Relaxed point defects in Ti3W4C7 (P63/mmc)

Each is one defect in a periodic cell, named by the atoms that it adds and removes. Nearby atoms may have rearranged, and its site needn't be the most stable one. Unless it was free, the lattice is the bulk crystal's, which may come from another functional.

Cu in place of one Ti atom (C252CuTi107W144), relaxed in r2SCAN:
504
Lattice="-8.9485 0 0 4.4742 -7.7496 0 0 0 74.1255" pbc="T T T"
C -2.983 -5.166 -0.003
C 0 -5.166 -0.003
C 2.983 -5.166 -0.003
C -4.474 -2.583 -0.003
C -1.491 -2.583 -0.003
C 1.491 -2.583 -0.003
C -5.966 0 -0.003
C -2.983 0 -0.003
C 0 0 -0.003
Ti -4.474 -6.027 1.27
Ti -1.491 -6.027 1.27
Ti 1.491 -6.028 1.27
Ti -5.966 -3.444 1.27
Ti -2.983 -3.444 1.27
Ti 0 -3.444 1.27
Ti -7.457 -0.861 1.27
Ti -4.474 -0.861 1.27
Ti -1.491 -0.861 1.27
C -2.983 -6.889 2.546
C 0 -6.889 2.546
C 2.983 -6.889 2.546
C -4.474 -4.305 2.546
C -1.491 -4.305 2.546
C 1.491 -4.305 2.546
C -5.966 -1.722 2.546
C -2.983 -1.722 2.546
C 0 -1.722 2.546
W -2.983 -5.166 3.824
W 0 -5.166 3.824
W 2.983 -5.166 3.824
W -4.474 -2.583 3.824
W -1.491 -2.583 3.824
W 1.491 -2.583 3.824
W -5.966 0 3.824
W -2.983 0 3.824
W 0 0 3.824
C -2.983 -6.889 5.256
C 0 -6.889 5.256
C 2.983 -6.889 5.256
C -4.474 -4.305 5.256
C -1.492 -4.305 5.256
C 1.491 -4.305 5.256
C -5.966 -1.722 5.256
C -2.983 -1.722 5.255
C 0 -1.722 5.256
W -2.983 -5.167 6.643
W 0 -5.166 6.643
W 2.983 -5.166 6.643
W -4.474 -2.583 6.642
W -1.492 -2.583 6.642
W 1.491 -2.583 6.643
W -5.966 0 6.643
W -2.983 0 6.642
W 0 0 6.643
C -2.983 -6.889 8.028
C 0 -6.888 8.026
C 2.983 -6.888 8.026
C -4.475 -4.305 8.026
C -1.491 -4.305 8.026
C 1.491 -4.305 8.027
C -5.966 -1.723 8.026
C -2.983 -1.722 8.027
C 0 -1.723 8.026
W 1.491 -7.748 9.458
W -2.983 -5.166 9.462
W 0.001 -5.166 9.461
W 2.982 -5.166 9.461
W -4.476 -2.584 9.458
W -1.49 -2.584 9.458
W 1.491 -2.584 9.461
W -5.965 0 9.462
W -0.001 0 9.462
C -2.983 -6.889 10.741
C 0.004 -6.89 10.736
C 2.979 -6.89 10.736
C -4.475 -4.302 10.736
C -1.491 -4.302 10.736
C 1.491 -4.305 10.741
C -5.963 -1.725 10.736
C -2.983 -1.722 10.734
C -0.003 -1.725 10.736
Ti -4.473 -6.028 12.015
Ti -1.493 -6.028 12.015
Ti 1.491 -6.03 12.021
Ti -5.963 -3.443 12.021
Ti -2.983 -3.443 12.029
Ti -0.002 -3.443 12.021
Ti -7.457 -0.86 12.015
Ti -4.473 -0.862 12.029
Ti -1.492 -0.862 12.029
C 1.491 -7.748 13.293
C -5.957 -5.171 13.297
C -0.009 -5.171 13.297
C -2.983 -5.135 13.251
C -7.457 -2.573 13.297
C -4.476 -2.584 13.293
C -1.49 -2.584 13.293
C -5.939 -0.016 13.251
C -0.027 -0.016 13.251
Cu -2.983 -6.889 14.364
Ti -0.036 -6.89 14.563
Ti 3.018 -6.89 14.563
Ti -4.455 -4.335 14.563
Ti -1.511 -4.335 14.563
Ti 1.491 -4.305 14.568
Ti -5.982 -1.69 14.563
Ti -2.983 -1.722 14.566
Ti 0.016 -1.69 14.563
C 1.491 -6.028 15.847
C -2.983 -3.454 15.842
C -5.965 -3.444 15.847
C 0 -3.444 15.847
C -4.483 -0.856 15.842
C -1.483 -0.856 15.842
C -4.461 -6.035 15.865
C -1.504 -6.035 15.865
C -7.457 -0.846 15.865
W -4.471 -7.748 17.132
W -1.494 -7.748 17.132
W -2.983 -5.17 17.132
W 0.003 -5.165 17.129
W 2.98 -5.165 17.129
W -4.475 -2.583 17.127
W -1.491 -2.583 17.127
W 1.491 -2.586 17.129
W -2.983 0 17.127
C -4.473 -6.028 18.541
C -1.492 -6.028 18.541
C 1.491 -6.027 18.541
C -5.966 -3.444 18.541
C -2.983 -3.445 18.54
C 0 -3.444 18.541
C -7.457 -0.86 18.541
C -4.475 -0.861 18.54
C -1.491 -0.861 18.54
W -2.983 -5.167 19.945
W 0 -5.166 19.943
W 2.983 -5.166 19.943
W -4.474 -2.583 19.941
W -1.492 -2.583 19.941
W 1.491 -2.583 19.943
W -8.948 0 19.945
W -5.966 0 19.945
W -2.983 -0.001 19.941
C -4.475 -6.027 21.23
C -1.491 -6.027 21.23
C 1.491 -6.027 21.228
C -5.966 -3.445 21.228
C -2.983 -3.443 21.228
C 0 -3.445 21.228
C -7.457 -0.862 21.23
C -4.474 -0.861 21.228
C -1.492 -0.861 21.228
Ti -2.983 -6.889 22.508
Ti 0 -6.889 22.508
Ti 2.983 -6.889 22.508
Ti -4.474 -4.305 22.508
Ti -1.491 -4.305 22.508
Ti 1.491 -4.305 22.51
Ti -5.966 -1.722 22.508
Ti -2.983 -1.722 22.508
Ti 0 -1.722 22.508
C -2.983 -5.166 23.777
C 0 -5.166 23.776
C 2.983 -5.166 23.776
C -4.474 -2.583 23.776
C -1.491 -2.583 23.776
C 1.491 -2.583 23.776
C -5.965 0 23.777
C -2.983 0 23.776
C 0 0 23.777
Ti -4.474 -6.028 25.053
Ti -1.492 -6.028 25.053
Ti 1.491 -6.028 25.053
Ti -5.966 -3.444 25.053
Ti -2.983 -3.444 25.052
Ti 0 -3.444 25.053
Ti -7.457 -0.861 25.053
Ti -4.474 -0.861 25.052
Ti -1.491 -0.861 25.052
C -2.983 -6.889 26.325
C 0 -6.889 26.325
C 2.983 -6.889 26.325
C -4.474 -4.305 26.325
C -1.491 -4.305 26.325
C 1.491 -4.305 26.325
C -5.966 -1.722 26.325
C -2.983 -1.722 26.325
C 0 -1.722 26.325
W -2.983 -5.166 27.602
W 0 -5.166 27.602
W 2.983 -5.166 27.602
W -4.474 -2.583 27.602
W -1.491 -2.583 27.602
W 1.491 -2.583 27.602
W -5.966 0 27.602
W -2.983 0 27.602
W 0 0 27.602
C -2.983 -6.889 29.034
C 0 -6.889 29.034
C 2.983 -6.889 29.034
C -4.474 -4.305 29.034
C -1.491 -4.305 29.034
C 1.491 -4.305 29.034
C -5.966 -1.722 29.034
C -2.983 -1.722 29.034
C 0 -1.722 29.034
W -2.983 -5.166 30.42
W 0 -5.166 30.42
W 2.983 -5.166 30.42
W -4.474 -2.583 30.42
W -1.491 -2.583 30.42
W 1.491 -2.583 30.42
W -5.966 0 30.42
W -2.983 0 30.42
W 0 0 30.42
C -2.983 -6.889 31.805
C 0 -6.889 31.805
C 2.983 -6.889 31.805
C -4.474 -4.305 31.805
C -1.491 -4.305 31.805
C 1.491 -4.305 31.806
C -5.966 -1.722 31.805
C -2.983 -1.722 31.805
C 0 -1.722 31.805
W -2.983 -5.166 33.238
W 0 -5.166 33.238
W 2.983 -5.166 33.238
W -4.474 -2.583 33.238
W -1.491 -2.583 33.238
W 1.491 -2.583 33.238
W -5.966 0 33.238
W -2.983 0 33.238
W 0 0 33.238
C -2.983 -6.889 34.516
C 0 -6.889 34.516
C 2.983 -6.889 34.516
C -4.474 -4.305 34.516
C -1.491 -4.305 34.516
C 1.491 -4.305 34.516
C -5.966 -1.722 34.516
C -2.983 -1.722 34.516
C 0 -1.722 34.516
Ti -4.474 -6.027 35.792
Ti -1.491 -6.027 35.792
Ti 1.491 -6.027 35.792
Ti -5.966 -3.444 35.792
Ti -2.983 -3.444 35.792
Ti 0 -3.444 35.792
Ti -7.457 -0.861 35.792
Ti -4.474 -0.861 35.792
Ti -1.491 -0.861 35.792
C -2.983 -5.166 37.064
C 0 -5.166 37.064
C 2.983 -5.166 37.064
C -4.474 -2.583 37.064
C -1.491 -2.583 37.064
C 1.491 -2.583 37.064
C -5.966 0 37.064
C -2.983 0 37.064
C 0 0 37.064
Ti -2.983 -6.889 38.337
Ti 0 -6.889 38.337
Ti 2.983 -6.889 38.337
Ti -4.474 -4.305 38.337
Ti -1.491 -4.305 38.337
Ti 1.491 -4.305 38.337
Ti -5.966 -1.722 38.337
Ti -2.983 -1.722 38.337
Ti 0 -1.722 38.337
C -4.474 -6.027 39.613
C -1.491 -6.027 39.613
C 1.491 -6.027 39.613
C -5.966 -3.444 39.613
C -2.983 -3.444 39.613
C 0 -3.444 39.613
C -7.457 -0.861 39.613
C -4.474 -0.861 39.613
C -1.491 -0.861 39.613
W -2.983 -5.166 40.891
W 0 -5.166 40.891
W 2.983 -5.166 40.891
W -4.474 -2.583 40.891
W -1.491 -2.583 40.891
W 1.491 -2.583 40.891
W -5.966 0 40.891
W -2.983 0 40.891
W 0 0 40.891
C -4.474 -6.027 42.324
C -1.491 -6.027 42.324
C 1.491 -6.027 42.324
C -5.966 -3.444 42.324
C -2.983 -3.444 42.324
C 0 -3.444 42.324
C -7.457 -0.861 42.324
C -4.474 -0.861 42.324
C -1.491 -0.861 42.324
W -2.983 -5.166 43.709
W 0 -5.166 43.709
W 2.983 -5.166 43.709
W -4.474 -2.583 43.709
W -1.491 -2.583 43.709
W 1.491 -2.583 43.709
W -5.966 0 43.709
W -2.983 0 43.709
W 0 0 43.709
C -4.474 -6.027 45.095
C -1.491 -6.027 45.095
C 1.491 -6.027 45.095
C -5.966 -3.444 45.095
C -2.983 -3.444 45.095
C 0 -3.444 45.095
C -7.457 -0.861 45.095
C -4.474 -0.861 45.095
C -1.491 -0.861 45.095
W -2.983 -5.166 46.527
W 0 -5.166 46.527
W 2.983 -5.166 46.527
W -4.474 -2.583 46.527
W -1.491 -2.583 46.527
W 1.491 -2.583 46.527
W -5.966 0 46.527
W -2.983 0 46.527
W 0 0 46.527
C -4.474 -6.027 47.804
C -1.491 -6.027 47.804
C 1.491 -6.027 47.804
C -5.966 -3.444 47.804
C -2.983 -3.444 47.804
C 0 -3.444 47.804
C -7.457 -0.861 47.804
C -4.474 -0.861 47.804
C -1.491 -0.861 47.804
Ti -2.983 -6.889 49.075
Ti 0 -6.889 49.075
Ti 2.983 -6.889 49.075
Ti -4.474 -4.305 49.075
Ti -1.491 -4.305 49.075
Ti 1.491 -4.305 49.075
Ti -5.966 -1.722 49.075
Ti -2.983 -1.722 49.075
Ti 0 -1.722 49.075
C -2.983 -5.166 50.353
C 0 -5.166 50.353
C 2.983 -5.166 50.353
C -4.474 -2.583 50.353
C -1.491 -2.583 50.353
C 1.491 -2.583 50.353
C -5.966 0 50.353
C -2.983 0 50.353
C 0 0 50.353
Ti -4.474 -6.027 51.619
Ti -1.491 -6.027 51.619
Ti 1.491 -6.027 51.619
Ti -5.966 -3.444 51.619
Ti -2.983 -3.444 51.619
Ti 0 -3.444 51.619
Ti -7.457 -0.861 51.619
Ti -4.474 -0.861 51.619
Ti -1.491 -0.861 51.619
C -2.983 -6.889 52.901
C 0 -6.889 52.901
C 2.983 -6.889 52.901
C -4.474 -4.305 52.901
C -1.491 -4.305 52.901
C 1.491 -4.305 52.901
C -5.966 -1.722 52.901
C -2.983 -1.722 52.901
C 0 -1.722 52.901
W -2.983 -5.166 54.186
W 0 -5.166 54.186
W 2.983 -5.166 54.186
W -4.474 -2.583 54.186
W -1.491 -2.583 54.186
W 1.491 -2.583 54.186
W -5.966 0 54.186
W -2.983 0 54.186
W 0 0 54.186
C -2.983 -6.889 55.593
C 0 -6.889 55.593
C 2.983 -6.889 55.593
C -4.474 -4.305 55.593
C -1.491 -4.305 55.593
C 1.491 -4.305 55.593
C -5.966 -1.722 55.593
C -2.983 -1.722 55.593
C 0 -1.722 55.593
W -2.983 -5.166 57.001
W 0 -5.166 57.001
W 2.983 -5.166 57.001
W -4.474 -2.583 57.001
W -1.491 -2.583 57.001
W 1.491 -2.583 57.001
W -5.966 0 57.001
W -2.983 0 57.001
W 0 0 57.001
C -2.983 -6.889 58.286
C 0 -6.889 58.286
C 2.983 -6.889 58.286
C -4.474 -4.305 58.286
C -1.491 -4.305 58.286
C 1.491 -4.305 58.286
C -5.966 -1.722 58.286
C -2.983 -1.722 58.286
C 0 -1.722 58.286
Ti -4.474 -6.027 59.568
Ti -1.491 -6.027 59.568
Ti 1.491 -6.027 59.568
Ti -5.966 -3.444 59.568
Ti -2.983 -3.444 59.568
Ti 0 -3.444 59.568
Ti -7.457 -0.861 59.568
Ti -4.474 -0.861 59.568
Ti -1.491 -0.861 59.568
C -2.983 -5.166 60.834
C 0 -5.166 60.834
C 2.983 -5.166 60.834
C -4.474 -2.583 60.834
C -1.491 -2.583 60.834
C 1.491 -2.583 60.834
C -5.966 0 60.834
C -2.983 0 60.834
C 0 0 60.834
Ti -2.983 -6.889 62.112
Ti 0 -6.889 62.112
Ti 2.983 -6.889 62.112
Ti -4.474 -4.305 62.112
Ti -1.491 -4.305 62.112
Ti 1.491 -4.305 62.112
Ti -5.966 -1.722 62.112
Ti -2.983 -1.722 62.112
Ti 0 -1.722 62.112
C -4.474 -6.027 63.383
C -1.491 -6.027 63.383
C 1.491 -6.027 63.383
C -5.966 -3.444 63.383
C -2.983 -3.444 63.383
C 0 -3.444 63.383
C -7.457 -0.861 63.383
C -4.474 -0.861 63.383
C -1.491 -0.861 63.383
W -2.983 -5.166 64.66
W 0 -5.166 64.66
W 2.983 -5.166 64.66
W -4.474 -2.583 64.66
W -1.491 -2.583 64.66
W 1.491 -2.583 64.66
W -5.966 0 64.66
W -2.983 0 64.66
W 0 0 64.66
C -4.474 -6.027 66.092
C -1.491 -6.027 66.092
C 1.491 -6.027 66.092
C -5.966 -3.444 66.092
C -2.983 -3.444 66.092
C 0 -3.444 66.092
C -7.457 -0.861 66.092
C -4.474 -0.861 66.092
C -1.491 -0.861 66.092
W -2.983 -5.166 67.478
W 0 -5.166 67.478
W 2.983 -5.166 67.478
W -4.474 -2.583 67.478
W -1.491 -2.583 67.478
W 1.491 -2.583 67.478
W -5.966 0 67.478
W -2.983 0 67.478
W 0 0 67.478
C -4.474 -6.027 68.863
C -1.491 -6.027 68.863
C 1.491 -6.027 68.863
C -5.966 -3.444 68.863
C -2.983 -3.444 68.863
C 0 -3.444 68.863
C -7.457 -0.861 68.863
C -4.474 -0.861 68.863
C -1.491 -0.861 68.863
W -2.983 -5.166 70.296
W 0 -5.166 70.296
W 2.983 -5.166 70.296
W -4.474 -2.583 70.296
W -1.491 -2.583 70.296
W 1.491 -2.583 70.296
W -5.966 0 70.296
W -2.983 0 70.296
W 0 0 70.296
C -4.474 -6.027 71.574
C -1.491 -6.027 71.574
C 1.491 -6.027 71.574
C -5.966 -3.444 71.574
C -2.983 -3.444 71.574
C 0 -3.444 71.574
C -7.457 -0.861 71.574
C -4.474 -0.861 71.574
C -1.491 -0.861 71.574
Ti -2.983 -6.889 72.851
Ti 0 -6.889 72.851
Ti 2.983 -6.889 72.851
Ti -4.474 -4.305 72.851
Ti -1.491 -4.305 72.851
Ti 1.491 -4.305 72.851
Ti -5.966 -1.722 72.851
Ti -2.983 -1.722 72.85
Ti 0 -1.722 72.851
